Relaxed structures: amorphous SiO2/HfO2 with an oxide layer of 75% Sc and 25% Eu

Each slab has the added oxide between SiO2 below and HfO2 above. Learned potentials melted, quenched and relaxed it. DFT then relaxed only its middle, for up to 12 steps.

A slab (Eu2Hf24O108Sc6Si24), relaxed in r2SCAN:
164
Lattice="10.5 0 0 0 10.5 0 0 0 29" pbc="T T F"
O 0.076 7.246 5.242
O 2.615 6.814 5.418
O 3.907 4.44 5.823
O 7.717 6.801 5.771
O 5.443 2.107 5.909
O 1.752 9.341 5.884
O 6.523 4.466 5.96
Si 1.427 7.761 5.994
O 3.986 0.092 6.068
O 5.176 6.732 6.061
Si 9.23 7.217 6.171
Si 3.738 6.014 6.251
O 6.92 10.473 6.254
Si 5.208 3.607 6.386
O 9.103 8.836 6.357
Si 6.545 5.991 6.527
Si 5.449 0.635 6.588
Si 2.524 10.424 6.816
O 1.488 1.186 7.042
Si 8.323 10.082 7.025
O 9.348 0.839 7.227
O 9.539 5.99 7.216
O 10.342 3.313 7.256
O 1.266 7.563 7.611
Si 0.108 1.765 7.736
O 3.376 6.123 7.836
O 5.057 3.62 8.002
Si 10.142 4.735 8.036
O 5.37 0.556 8.208
O 6.45 5.825 8.178
O 2.964 9.984 8.335
O 7.96 9.428 8.451
O 1.083 5.178 8.647
Si 2.001 6.512 8.607
Si 5.653 4.68 9.065
Si 4.172 0.146 9.213
O 0.25 1.992 9.338
O 9.253 4.263 9.33
O 4.683 9.259 9.898
O 4.564 5.515 9.98
O 2.095 7.308 9.951
Si 8.315 9.125 10.035
Si 9.843 3.042 10.212
O 6.499 3.926 10.249
O 3.84 1.166 10.417
O 8.911 7.671 10.561
O 9.404 10.169 10.622
O 7.006 9.299 10.919
O 8.763 2.149 10.967
Si 5.473 8.984 11.26
O 0.296 3.682 11.401
Si 4.522 6.052 11.522
Si 2.123 7.578 11.53
O 5.358 7.441 11.735
Si 9.337 0.828 11.767
Si 6.216 3.694 11.861
Si 4.437 1.082 11.965
O 3.011 6.296 12.039
O 2.806 8.934 11.955
O 5.483 2.272 12.065
Si 9.497 7.368 12.069
O 0.585 7.687 12.07
O 0.388 1.025 12.274
O 5.119 10.162 12.337
O 5.198 4.872 12.384
O 9.415 5.758 12.364
Sc 1.584 2.487 12.838
Si 10.358 4.541 12.767
O 7.422 3.698 12.877
O 8.301 0.619 12.969
O 3.223 1.34 13.008
O 1.367 4.608 13.402
O 8.745 8.011 13.37
Eu 1.888 9.807 13.738
O 9.759 3.575 13.917
Sc 8.532 9.93 14.528
Sc 7.961 2.864 14.563
O 1.433 7.915 14.735
O 10.486 10.28 14.71
O 1.539 2.153 14.818
Eu 8.048 6.786 15.307
Sc 1.032 4.273 15.424
O 8.671 1.216 15.579
O 6.926 8.839 15.583
O 5.33 0.908 15.734
O 6.871 4.289 15.744
O 10.259 6.061 15.65
Si 0.44 7.564 15.909
O 2.522 10.413 15.927
Hf 0.179 1.236 16.018
Hf 3.51 1.667 16.094
O 2.965 3.831 16.08
O 9.475 8.364 16.191
O 10.021 3.232 16.436
Hf 5.985 9.86 16.989
O 1.27 7.812 17.317
O 1.866 2.098 17.511
Hf 6.141 4.49 17.538
O 7.946 5.778 17.563
O 0.455 0.055 17.735
O 4.363 5.577 17.697
O 4.475 8.463 17.748
O 7.623 0.34 17.773
O 4.116 0.414 17.771
O 0.935 4.978 17.85
Hf 2.616 9.411 17.88
O 4.698 2.996 17.989
Hf 9.458 4.289 18.02
Hf 2.785 4.147 18.095
Sc 9.168 9.422 18.077
O 7.201 8.42 18.375
O 7.487 3.337 18.472
O 9.807 2.694 19.157
Sc 0.913 6.788 19.214
Hf 4.245 6.914 19.194
O 9.692 7.939 19.241
Hf 0.915 1.498 19.264
Hf 7.915 1.552 19.312
Hf 7.94 6.897 19.302
Hf 4.188 1.587 19.368
O 2.569 8.076 19.408
O 6.095 5.848 19.644
O 2.545 0.216 19.695
O 2.579 2.85 19.695
O 9.534 5.464 19.734
O 2.738 5.572 19.702
O 9.504 0.285 19.788
O 6.043 0.797 19.806
O 0.843 1.525 21.411
O 4.334 1.525 21.41
O 7.84 1.52 21.408
O 0.847 6.772 21.392
O 4.33 6.773 21.393
O 7.84 6.766 21.389
O 0.842 4.243 21.603
O 4.342 4.244 21.604
O 7.841 4.238 21.594
O 0.844 9.497 21.593
O 4.34 9.497 21.593
O 7.842 9.493 21.587
Hf 2.592 0.116 21.891
Hf 6.092 0.11 21.886
Hf 9.593 0.11 21.886
Hf 2.591 5.36 21.882
Hf 6.092 5.354 21.877
Hf 9.592 5.354 21.877
Hf 0.841 2.773 22.998
Hf 4.341 2.774 22.997
Hf 7.841 2.771 22.994
Hf 0.843 8.02 22.978
Hf 4.34 8.022 22.979
Hf 7.842 8.019 22.973
O 6.09 6.726 23.344
O 9.593 6.723 23.345
O 2.591 1.478 23.373
O 6.092 1.475 23.363
O 9.591 1.473 23.366
O 2.591 3.922 23.416
O 6.095 3.92 23.416
O 9.588 3.918 23.415
O 2.59 6.728 23.357
O 2.592 9.17 23.41
O 6.094 9.166 23.405
O 9.59 9.163 23.403

A slab (Eu2Hf24O108Sc6Si24), relaxed in r2SCAN:
164
Lattice="10.5 0 0 0 10.5 0 0 0 29" pbc="T T F"
O 1.272 0.677 5.34
O 3.287 2.171 5.307
O 3.533 9.895 5.251
O 3.229 7.18 5.601
O 9.991 2.781 5.694
O 2.45 4.68 5.818
Si 2.821 0.724 5.854
O 9.232 0.253 6.043
O 5.011 3.895 5.995
Si 0.002 1.269 6.101
O 7.404 2.807 6.151
Si 3.462 3.5 6.214
Si 3.416 8.642 6.282
Si 2.376 6.126 6.512
Si 8.826 3.444 6.622
O 8.62 5.064 6.721
O 0.836 6.633 6.674
Si 6.089 3.212 6.998
O 1.993 8.897 7.078
O 4.726 8.61 7.215
O 7.237 9.408 7.169
Si 8.752 9.887 7.343
O 6.768 6.92 7.415
O 3.221 0.674 7.46
O 9.786 8.64 7.515
Si 0.744 7.982 7.604
O 0.48 1.343 7.661
O 5.498 1.942 7.82
O 3.233 3.182 7.813
Si 7.53 5.58 7.837
Si 6.188 8.374 7.833
O 6.457 4.384 8.05
O 3.021 6.167 8.027
O 9.069 2.975 8.164
Si 3.953 1.817 8.362
O 8.807 0.345 8.662
Si 9.789 1.639 8.721
O 1.086 7.58 9.146
O 8.398 5.96 9.155
Si 2.509 6.821 9.452
O 6.122 8.415 9.45
O 3.971 1.537 9.929
O 3.612 7.892 9.872
O 10.304 1.928 10.177
Si 5.041 8.053 10.615
Si 8.661 6.125 10.747
O 2.231 5.883 10.761
O 10.179 5.631 11.149
O 8.683 7.697 11.221
Si 3.662 2.236 11.364
O 2.048 2.21 11.451
O 7.631 5.154 11.496
O 4.849 9.431 11.455
Si 0.521 1.648 11.577
O 4.454 3.587 11.603
O 5.35 6.819 11.58
Si 1.045 6.043 11.87
O 0.321 0.097 11.969
Sc 5.845 4.969 12.149
Sc 9.855 8.865 12.194
O 1 7.583 12.534
O 4.161 1.211 12.612
O 10.308 2.703 12.623
Si 4.952 10.269 12.783
O 1.274 4.974 13.123
O 6.444 0.048 13.27
Si 0.781 3.503 13.646
O 4.121 9.576 14.041
O 1.808 2.347 14.14
O 6.464 4.443 14.067
O 9.029 9.217 14.137
O 3.439 6.973 14.288
Sc 2.169 8.55 14.269
O 3.831 4.154 14.64
Sc 7.466 0.087 14.902
Eu 3.928 2.037 14.928
O 0.845 10.139 15.006
O 0.006 3.743 15.086
Si 3.646 5.621 15.157
O 0.43 7.643 15.24
Si 10.142 9.083 15.326
Si 6.538 5.022 15.524
Sc 4.853 8.251 15.542
O 8.802 1.44 15.724
Sc 0.462 1.652 15.709
O 5.21 6.089 15.727
O 6.145 1.412 15.935
O 7.96 5.724 15.964
Eu 10.326 5.671 16.089
O 3.054 8.785 16.226
O 6.644 9.085 16.163
O 2.434 5.635 16.282
O 2.386 1.669 16.503
O 9.493 9.311 16.774
O 6.418 4.061 16.907
Hf 7.539 2.09 17.153
O 0.121 1.797 17.837
O 9.179 6.907 17.837
Hf 7.817 8.784 17.798
O 8.814 3.693 17.854
O 6.678 7.113 18.026
O 4.024 7.164 17.993
O 3.985 0.173 18.111
Hf 7.714 5.374 18.132
O 8.061 0.333 18.221
O 3.41 3.661 18.198
Hf 2.82 8.94 18.194
Hf 2.646 5.589 18.263
Hf 2.382 1.627 18.455
O 0.71 5.066 18.494
O 1.562 7.411 18.782
O 1.402 10.246 18.776
O 6.18 2.098 18.927
Hf 9.963 0.378 19.212
Hf 10.207 3.455 19.407
O 6.376 9.087 19.386
Hf 5.346 0.309 19.517
Hf 4.956 3.626 19.479
O 6.241 5.196 19.519
Hf 10.264 7.031 19.479
Hf 5.308 7.219 19.499
O 9.312 8.857 19.707
O 1.208 2.286 19.929
O 9.051 5.387 19.95
O 3.887 1.866 20.017
O 8.996 1.946 20.035
O 3.766 5.497 19.983
O 3.896 8.863 19.971
O 4.988 0.181 21.585
O 10.24 0.171 21.599
O 4.989 3.678 21.585
O 10.242 3.673 21.601
O 4.99 7.18 21.581
O 10.241 7.175 21.602
O 2.461 0.175 21.78
O 7.714 0.184 21.791
O 2.464 3.678 21.783
O 7.715 3.681 21.79
O 2.461 7.178 21.779
O 7.718 7.183 21.79
Hf 3.581 1.927 22.066
Hf 8.832 1.931 22.086
Hf 3.58 5.43 22.066
Hf 8.832 5.431 22.086
Hf 3.58 8.928 22.064
Hf 8.832 8.934 22.084
Hf 0.999 0.174 23.179
Hf 6.24 0.183 23.173
Hf 1.001 3.675 23.18
Hf 6.242 3.682 23.173
Hf 1 7.176 23.18
Hf 6.242 7.183 23.17
O 4.95 1.934 23.541
O 4.949 5.435 23.54
O 4.949 8.932 23.538
O 2.151 1.924 23.598
O 7.392 1.934 23.608
O 10.209 1.925 23.554
O 2.147 5.429 23.598
O 7.389 5.433 23.603
O 10.204 5.423 23.559
O 2.148 8.923 23.598
O 7.389 8.934 23.604
O 10.205 8.931 23.558

A slab (Eu2Hf24O108Sc6Si24), relaxed in r2SCAN:
164
Lattice="10.5 0 0 0 10.5 0 0 0 29" pbc="T T F"
O 6.418 1.572 5.34
O 4.098 6.416 5.341
O 6.151 4.342 5.365
O 1.29 6.825 5.385
O 8.534 3.008 5.512
O 9.166 7.465 5.485
O 7.341 9.453 5.646
O 0.769 2.7 5.911
Si 6.956 3.012 5.909
O 6.619 6.899 5.917
O 4.811 10.078 5.905
O 10.021 4.987 5.974
Si 5.498 5.743 5.973
Si 6.309 0.128 6.099
Si 10.364 6.546 6.115
Si 2.75 7.057 6.08
Si 7.791 7.989 6.199
Si 9.867 3.431 6.32
O 2.774 8.665 6.311
O 2.642 0.963 6.37
Si 3.431 10.082 6.733
Si 2.055 2.389 6.868
O 3.116 3.634 6.888
O 6.863 2.955 7.542
O 5.06 5.32 7.479
O 2.64 6.227 7.473
O 6.517 0.387 7.684
O 10.346 6.828 7.726
Si 3.524 4.917 7.832
O 8.091 8.083 7.807
O 9.66 3.035 7.895
O 3.594 10.123 8.34
O 1.585 2.335 8.426
O 10.288 0.516 8.626
Si 6.589 1.735 8.569
Si 9.029 7.041 8.646
O 8.13 5.674 8.82
Si 9.455 1.92 9.045
Si 1.073 1.147 9.424
O 3.206 4.707 9.382
O 7.953 1.65 9.47
O 5.319 2.128 9.459
O 1.91 8.371 9.508
Si 2.991 9.495 9.696
O 9.523 7.446 10.13
Si 7.155 5.742 10.244
O 2.178 0.348 10.273
O 0.057 2.154 10.327
O 6.12 4.517 10.361
Eu 2.394 6.464 10.398
O 6.385 7.236 10.494
O 4.17 8.802 10.628
Si 5.43 3.085 10.818
O 0.497 5.326 10.838
Si 9.741 6.256 11.256
Si 5.671 8.503 11.331
O 8.293 5.535 11.4
O 6.357 9.995 11.386
O 4.033 3.189 11.536
Eu 1.91 3.375 11.578
O 6.48 2.228 11.72
Si 6.355 0.78 12.449
O 2.877 5.738 12.444
O 10.112 7.01 12.632
O 5.424 8.049 12.842
O 1.847 1.59 12.904
O 7.695 0.678 13.341
O 4.996 0.855 13.367
Sc 3.022 0.204 13.725
O 1.516 3.995 13.728
Si 2.406 5.346 13.923
Si 10.177 6.698 14.202
O 9.693 2.085 14.349
Si 5.083 8.409 14.432
O 1.338 6.512 14.521
O 3.533 8.928 14.488
Si 8.346 1.302 14.684
Hf 1.076 2.202 14.732
O 9.416 5.48 14.877
O 6.068 9.536 15.041
O 1.169 0.131 15.107
O 9.73 7.945 15.103
O 3.35 5.22 15.225
O 5.263 7.013 15.197
O 3.235 1.335 15.424
O 7.271 2.317 15.402
Sc 5.217 1.727 15.451
O 8.562 0.115 15.766
Sc 10.225 9.585 16.217
O 7.131 5.302 16.309
O 1.099 3.11 16.523
Hf 5.09 5.55 16.465
O 5.3 3.453 16.57
Sc 8.819 6.46 16.555
Hf 1.863 6.723 16.557
O 1.493 8.58 16.729
Sc 6.909 9.703 16.847
Hf 2.506 10.47 16.952
Hf 7.376 3.476 17.148
O 5.427 0.779 17.198
O 0.248 6.077 17.398
O 8.817 8.426 17.485
O 3.411 6.136 17.637
O 5.922 8.191 17.593
O 0.707 0.488 17.674
O 9.044 2.342 17.701
O 3.469 9.286 18.159
O 2.898 1.665 18.259
Hf 0.965 2.452 18.287
O 8.418 5.069 18.475
O 5.605 5.214 18.534
Hf 4.821 1.684 18.928
O 7.444 10.321 18.882
O 6.764 2.607 18.952
O 1.77 4.357 19.068
Hf 4.961 8.65 19.189
Sc 10.41 5.26 19.279
Hf 8.473 1.539 19.437
Hf 3.575 5.137 19.451
Hf 8.675 8.745 19.478
Hf 7.048 5.582 19.807
O 7.05 7.47 19.81
O 9.987 3.208 19.893
O 4.909 0.056 19.992
O 4.433 3.438 19.981
O 4.351 6.924 20.046
O 9.828 7.05 19.988
O 9.697 10.459 19.995
O 3.196 1.732 21.605
O 8.446 1.732 21.608
O 3.196 5.234 21.605
O 8.446 5.233 21.607
O 3.197 8.732 21.605
O 8.447 8.73 21.607
O 0.474 1.729 21.807
O 5.725 1.731 21.803
O 0.474 5.229 21.805
O 5.725 5.23 21.802
O 0.475 8.73 21.804
O 5.724 8.732 21.801
Hf 4.613 3.482 22.088
Hf 9.862 3.479 22.093
Hf 4.612 6.981 22.087
Hf 9.862 6.979 22.092
Hf 4.614 10.482 22.089
Hf 9.863 10.478 22.092
Hf 1.949 1.729 23.192
Hf 7.199 1.73 23.192
Hf 1.95 5.228 23.192
Hf 7.199 5.23 23.192
Hf 1.951 8.728 23.191
Hf 7.198 8.73 23.191
O 0.804 3.479 23.62
O 3.245 3.481 23.56
O 6.054 3.482 23.616
O 8.495 3.482 23.566
O 0.806 6.979 23.617
O 3.246 6.981 23.563
O 6.054 6.982 23.614
O 8.495 6.981 23.567
O 0.805 10.478 23.617
O 3.247 10.481 23.561
O 6.054 10.482 23.614
O 8.495 10.48 23.565

A slab (Eu2Hf24O108Sc6Si24), relaxed in r2SCAN:
164
Lattice="10.5 0 0 0 10.5 0 0 0 29" pbc="T T F"
O 2.559 4.74 5.303
O 4.433 6.752 5.316
O 5.259 4.156 5.372
O 10.474 4.151 5.639
O 2.59 8.597 5.749
Si 4.066 5.213 5.75
O 5.133 9.379 5.812
O 5.955 1.586 5.857
O 10.284 9.016 6.027
O 7.864 3.404 6.05
Si 6.244 3.152 6.237
Si 4.122 8.143 6.155
Si 1.242 4.993 6.254
O 0.971 6.608 6.285
O 7.634 10.082 6.313
Si 6.064 0.06 6.471
Si 1.165 8.214 6.457
Si 9.262 3.897 6.714
Si 8.955 9.348 6.953
O 3.843 5.244 7.349
O 9.126 5.378 7.356
O 8.441 7.936 7.527
O 5.896 3.523 7.782
O 1.379 4.453 7.806
O 4.256 7.725 7.754
O 9.848 2.943 7.929
O 5.434 0.229 7.97
O 1.408 8.662 7.99
O 6.817 6.023 8.13
Si 8.358 6.497 8.206
O 9.446 10.3 8.167
Si 3.867 6.323 8.543
Si 6.134 4.733 8.844
Si 0.545 3.571 8.903
O 2.531 6.678 9.358
Si 1.947 8.2 9.438
Si 5.878 0.443 9.517
O 7.45 0.701 9.502
Si 8.969 0.304 9.646
O 1.474 2.451 9.629
O 4.852 5.466 9.555
O 7.34 4.201 9.844
O 8.796 6.425 9.764
O 3.032 9.282 9.879
O 10.195 4.34 10.086
O 9.709 1.591 10.332
O 5.237 1.732 10.288
Si 8.691 4.912 10.409
O 5.535 9.615 10.387
O 0.82 8.085 10.62
O 9.206 9.608 10.729
Si 0.738 1.696 10.902
Si 4.084 9.406 11.126
O 1.05 0.154 11.293
Si 0.121 9.322 11.465
Si 4.669 1.667 11.827
O 3.785 0.316 11.886
O 8.563 5.027 12.012
O 3.953 8.133 12.048
O 3.747 2.965 12.084
O 1.086 2.636 12.18
O 2.291 5.157 12.171
O 5.941 6.059 12.473
Si 2.365 3.606 12.648
Eu 0.309 6.406 12.831
O 5.855 1.575 12.934
Sc 3.945 6.405 12.925
Si 7.416 5.808 12.994
O 0.034 8.738 12.955
O 8.367 7.092 13.338
O 7.601 10.311 14.045
O 2.046 7.102 14.07
O 2.337 0.052 14.176
Si 6.261 0.752 14.29
O 2.275 3.607 14.252
O 7.315 4.854 14.333
O 0.145 5.275 14.677
O 5.049 10.249 14.695
O 4.237 5.62 14.833
Hf 8.385 8.501 14.839
Sc 1.233 8.942 14.779
Eu 1.196 1.811 15.223
O 9.594 2.616 15.19
O 10.325 10.449 15.15
Si 3.558 0.022 15.271
Sc 2.081 5.412 15.387
O 6.709 1.752 15.502
Sc 9.029 4.41 15.451
Sc 8.661 0.891 15.665
O 6.959 7.198 15.673
O 10.107 7.902 15.711
O 3.476 1.544 15.841
Hf 5.892 5.368 15.842
O 3.044 9.224 16.161
O 7.897 9.415 16.546
O 7.594 4.285 16.883
O 2.099 4.25 17.037
O 5.069 3.958 17.19
O 5.232 6.504 17.446
O 1.615 6.843 17.436
O 1.609 1.617 17.513
O 8.471 1.509 17.576
O 8.683 6.475 17.563
Hf 6.745 2.554 17.686
Hf 3.348 2.682 17.682
Hf 7.01 7.86 17.69
O 5.062 1.472 17.761
Hf 10.218 7.785 17.81
Sc 3.541 7.97 17.837
O 5.439 9.002 18.157
O 0.167 9.678 18.213
O 10.307 4.317 18.764
Hf 1.588 5.278 18.893
O 8.437 8.71 18.871
Hf 1.526 0.373 19.035
O 3.084 9.517 18.988
Hf 8.747 0.162 19.054
Hf 8.537 5.13 19.058
Hf 5.073 5.217 19.085
Hf 4.891 0.103 19.151
O 3.345 4.104 19.213
O 6.816 3.907 19.26
O 6.853 1.031 19.492
O 3.304 1.482 19.529
O 3.44 6.628 19.465
O 6.815 6.553 19.486
O 10.467 6.72 19.532
O 10.313 1.284 19.648
O 1.598 0.182 21.177
O 5.097 0.183 21.177
O 8.6 0.183 21.177
O 1.597 5.433 21.175
O 5.098 5.434 21.175
O 8.599 5.433 21.174
O 1.598 2.708 21.369
O 5.098 2.709 21.371
O 8.596 2.709 21.369
O 1.597 7.96 21.367
O 5.098 7.96 21.37
O 8.598 7.959 21.369
Hf 3.347 1.593 21.66
Hf 6.847 1.594 21.66
Hf 10.346 1.594 21.659
Hf 3.347 6.845 21.657
Hf 6.847 6.845 21.658
Hf 10.347 6.844 21.657
Hf 1.598 4.179 22.758
Hf 5.098 4.18 22.758
Hf 8.598 4.18 22.758
Hf 1.598 9.429 22.759
Hf 5.099 9.43 22.76
Hf 8.599 9.43 22.76
O 3.348 0.223 23.135
O 6.848 0.222 23.134
O 10.348 0.224 23.134
O 3.347 5.474 23.132
O 6.849 5.473 23.131
O 10.347 5.474 23.132
O 3.348 3.033 23.184
O 6.847 3.032 23.187
O 10.347 3.033 23.181
O 3.347 8.282 23.183
O 6.848 8.281 23.185
O 10.348 8.282 23.183

A slab (Eu2Hf24O108Sc6Si24), relaxed in r2SCAN:
164
Lattice="10.5 0 0 0 10.5 0 0 0 29" pbc="T T F"
O 8.712 0.802 5.358
O 3.571 0.845 5.525
O 0.924 1.578 5.473
O 3.072 6.178 5.514
O 9.361 3.34 5.6
O 2.744 3.464 5.614
O 8.337 8.736 5.799
O 6.132 10.405 5.756
Si 9.87 1.815 5.938
O 0.664 5.128 5.921
Si 2.43 1.911 6.042
O 8.807 6.131 6.009
O 4.128 8.732 5.984
Si 7.721 10.218 6.101
Si 2.249 4.91 6.162
Si 9.651 4.77 6.344
Si 4.583 10.281 6.283
Si 3.612 7.319 6.57
Si 8.448 7.494 6.84
O 4.711 6.505 7.448
O 9.931 1.533 7.541
O 7.008 7.413 7.534
O 2.352 7.602 7.58
O 2.51 1.845 7.669
O 7.852 10.403 7.714
O 2.392 4.998 7.787
O 4.439 0.126 7.886
O 9.295 4.494 7.916
O 9.434 7.773 8.118
O 7.606 2.42 8.21
O 6.715 4.896 8.298
Si 6.062 6.389 8.309
Si 8.604 1.15 8.395
Si 2.115 6.365 8.619
Si 3.667 1.329 8.688
Si 7.96 3.932 8.669
O 4.771 2.489 9.064
O 0.719 6.664 9.411
Si 10.088 7.815 9.559
O 5.886 6.915 9.82
O 8.963 0.785 9.918
O 3.095 6.253 9.911
O 0.204 9.283 9.938
O 3.362 0.603 10.116
O 8.326 4.013 10.247
O 0.953 1.343 10.401
Si 4.505 3.143 10.545
Si 10.318 0.208 10.629
O 5.23 4.548 10.588
O 8.903 7.501 10.612
O 2.902 3.203 10.818
O 0.423 3.86 10.796
O 3.378 8.605 10.824
Si 5.697 5.976 11.123
Si 1.431 2.667 11.203
Si 3.15 7.084 11.304
Si 9.455 4.163 11.395
Si 3.485 10.094 11.388
O 5.195 2.359 11.76
O 7.081 5.893 11.904
Si 8.457 6.775 12.001
O 9.572 5.6 12.145
O 4.524 6.562 12.071
O 10.063 0.074 12.216
O 4.915 10.313 12.176
O 2.05 6.852 12.437
O 2.385 10.332 12.534
O 9.17 3.15 12.627
O 1.288 2.392 12.82
Si 5.372 1.21 12.868
O 6.948 1.169 13.216
O 8.222 7.82 13.151
Eu 8.38 9.893 13.574
Sc 1.018 0.387 13.718
Sc 7.666 3.003 14.038
O 4.558 1.656 14.215
Sc 2.702 6.277 14.198
Hf 0.182 3.37 14.27
O 10.387 9.273 14.46
O 6.154 4.34 14.593
O 1.3 4.912 14.722
O 9.458 1.547 14.764
O 9.001 4.226 15.011
O 4.474 7.297 14.965
O 1.824 7.595 15.454
O 1.402 2.491 15.632
O 3.783 4.751 15.627
Hf 5.032 2.945 15.664
Si 0.717 8.77 15.721
O 6.881 2.114 15.85
Hf 5.584 5.915 15.84
O 7.876 9.831 15.787
O 1.791 10.088 15.825
O 7.398 6.751 16.359
Eu 3.579 8.716 16.485
Hf 8.554 1.229 16.56
Sc 1.988 4.288 16.652
Sc 8.7 5.064 16.739
O 10.411 8.28 17.05
Sc 1.746 1.27 17.247
Hf 7.106 8.733 17.196
O 3.88 2.499 17.299
O 5.858 4.28 17.276
O 0.177 5.418 17.295
O 5.422 9.831 17.375
O 10.351 0.546 17.497
O 9.013 3.009 17.494
O 5.111 7.174 17.541
O 1.345 3.065 18.194
O 7.908 0.023 18.27
O 2.935 10.44 18.327
O 2.456 7.548 18.357
Hf 0.571 7.05 18.537
O 3.349 4.999 18.634
Hf 4.75 3.615 18.763
O 7.996 7.97 18.845
O 8.487 5.06 18.869
Hf 10.155 3.591 19.042
Hf 4.641 10.477 19.139
Hf 4.108 6.787 19.205
Hf 9.616 10.379 19.224
O 5.258 1.805 19.705
O 10.26 1.687 19.847
O 0.327 5.412 19.836
O 5.708 5.446 19.786
Hf 7.647 6.423 19.841
O 5.111 8.613 19.822
O 0.059 8.662 19.765
O 3.968 3.46 21.401
O 9.222 3.478 21.401
O 3.973 6.949 21.407
O 9.225 6.978 21.399
O 3.967 10.472 21.41
O 9.219 10.467 21.409
O 1.244 3.471 21.602
O 6.496 3.469 21.588
O 1.252 6.972 21.599
O 6.498 6.965 21.59
O 1.246 10.468 21.615
O 6.492 10.47 21.604
Hf 0.133 1.721 21.893
Hf 5.376 1.72 21.891
Hf 0.132 5.224 21.886
Hf 5.377 5.215 21.885
Hf 0.132 8.719 21.898
Hf 5.384 8.715 21.888
Hf 2.716 3.467 22.99
Hf 7.961 3.473 22.981
Hf 2.716 6.963 22.992
Hf 7.966 6.969 22.981
Hf 2.717 10.467 22.998
Hf 7.964 10.471 22.989
O 1.565 1.721 23.423
O 4.006 1.72 23.367
O 6.814 1.726 23.414
O 9.252 1.727 23.355
O 1.563 5.221 23.419
O 4.006 5.207 23.361
O 6.811 5.22 23.41
O 9.253 5.228 23.352
O 1.568 8.713 23.428
O 4.008 8.711 23.355
O 6.817 8.716 23.413
O 9.256 8.72 23.364

A slab (Eu2Hf24O108Sc6Si24), relaxed in r2SCAN:
164
Lattice="10.5 0 0 0 10.5 0 0 0 29" pbc="T T F"
O 4.519 5.859 5.216
O 4.384 8.617 5.318
O 6.736 7.377 5.355
O 4.951 3.143 5.551
O 8.844 5.83 5.694
Si 5.155 7.275 5.739
O 5.227 0.574 5.753
O 8.979 3.137 5.892
O 2.621 10.382 6.005
O 0.638 4.596 6.15
Si 4.517 4.554 6.207
Si 4.161 9.939 6.224
Si 8.043 7.101 6.29
O 8.569 0.456 6.399
Si 9.541 4.578 6.409
O 9.036 8.365 6.352
O 1.422 2.11 6.46
Si 5.426 1.963 6.568
Si 8.461 1.982 6.914
O 3.075 4.313 6.901
Si 1.598 0.597 7.041
Si 1.624 3.633 7.014
O 6.899 2.22 7.133
Si 9.264 9.726 7.189
O 0.322 10.137 7.233
O 5.689 4.797 7.314
O 5.017 7.252 7.366
O 7.51 6.721 7.788
O 4.508 1.939 7.922
O 4.37 9.854 7.864
O 9.303 4.631 8.043
Si 6.006 6.187 8.086
O 9.339 2.092 8.296
O 2.257 0.732 8.519
O 1.1 3.578 8.567
Si 3.866 0.668 8.705
O 8.564 9.489 8.656
Si 10.008 3.449 8.928
O 5.712 6.104 9.675
O 4.373 0.828 10.209
Si 9.137 9.308 10.178
O 10.405 10.324 10.221
O 9.794 3.433 10.523
O 9.557 7.824 10.687
O 2.481 9.877 11.066
Si 6.135 6.128 11.213
O 5.141 9.105 11.188
O 7.892 9.819 11.181
Si 1.078 0.185 11.282
O 1.281 1.824 11.269
Si 4.024 10.303 11.419
O 7.226 4.943 11.515
O 7.085 7.415 11.588
Si 0.322 3.057 11.756
Si 6.616 8.99 11.854
O 0.828 4.621 12.045
Sc 9.062 6.524 12.081
O 4.978 6.173 12.315
O 7.437 2.357 12.47
O 0.482 10.104 12.663
Si 7.245 3.875 12.82
O 4.122 0.406 12.882
O 3.19 4.578 13.059
O 10.209 2.567 13.154
Si 1.751 5.306 13.228
O 1.653 6.915 13.171
O 6.595 9.4 13.378
Eu 7.997 0.596 13.638
O 5.829 4.106 13.61
O 8.479 4.606 13.646
Si 4.605 5.172 13.567
O 9.506 7.407 13.702
Hf 0.711 8.629 13.925
O 1.164 4.723 14.659
Sc 4.386 0.198 14.793
Hf 9.81 3.613 14.854
O 9.675 9.753 14.912
O 4.386 5.787 15.035
O 2.242 9.55 14.976
O 6.205 0.931 15.22
O 8.627 2.074 15.353
O 3.406 1.689 15.738
O 0.884 7.496 15.884
O 0.726 2.217 16.105
Eu 9.007 7.636 16.07
O 9.704 5.104 16.23
O 7.138 8.712 16.308
O 4.475 8.992 16.339
Sc 9.862 0.584 16.396
Si 2.27 2.312 16.628
Sc 1.067 5.56 16.556
Hf 2.502 8.527 16.646
Sc 6.896 2.019 16.654
Sc 4.472 5.229 16.94
Si 5.816 8.433 17.099
O 2.538 3.898 17.169
O 5.91 3.79 17.271
O 2.788 6.688 17.485
O 5.683 6.811 17.475
O 9.733 9.361 17.487
O 8.633 1.433 17.77
O 2.293 1.68 18.183
O 9.282 6.915 18.304
O 5.817 1.506 18.412
O 2.154 9.097 18.51
O 5.835 8.916 18.675
O 9.405 3.799 19.118
O 4.391 5.055 19.109
O 1.344 5.315 19.241
Hf 5.797 3.474 19.26
Hf 2.342 3.605 19.33
Hf 9.327 8.925 19.339
Hf 2.223 7.105 19.486
Hf 9.235 1.784 19.586
O 7.025 5.142 19.575
Hf 5.821 6.827 19.556
O 0.102 0.047 19.698
Hf 2.129 0.371 19.733
Hf 8.994 5.575 19.68
Hf 5.918 0.154 19.804
O 7.941 10.332 19.821
O 0.86 2.478 20.147
O 3.973 10.383 20.106
O 7.391 2.487 20.221
O 3.998 2.766 20.153
O 4.034 7.559 20.173
O 7.63 7.622 20.17
O 0.474 7.83 20.174
O 2.289 6.441 21.748
O 9.281 6.438 21.749
O 2.292 1.185 21.773
O 5.785 1.183 21.774
O 9.279 1.183 21.775
O 5.782 6.436 21.752
O 2.291 8.968 21.946
O 5.794 8.966 21.949
O 9.289 8.966 21.947
O 2.289 3.711 21.958
O 5.784 3.709 21.968
O 9.285 3.708 21.964
Hf 4.041 7.849 22.228
Hf 7.539 7.848 22.231
Hf 0.54 7.851 22.227
Hf 0.537 2.597 22.256
Hf 4.036 2.594 22.26
Hf 7.534 2.595 22.262
Hf 2.288 5.189 23.337
Hf 5.785 5.189 23.344
Hf 9.286 5.189 23.339
Hf 2.292 10.427 23.351
Hf 5.792 10.427 23.353
Hf 9.289 10.427 23.352
O 0.538 1.222 23.726
O 4.038 1.221 23.735
O 7.534 1.223 23.736
O 0.536 6.481 23.698
O 4.034 6.481 23.706
O 7.534 6.482 23.707
O 0.539 4.042 23.773
O 4.033 4.039 23.781
O 7.537 4.042 23.779
O 0.541 9.279 23.765
O 4.042 9.277 23.765
O 7.543 9.278 23.77
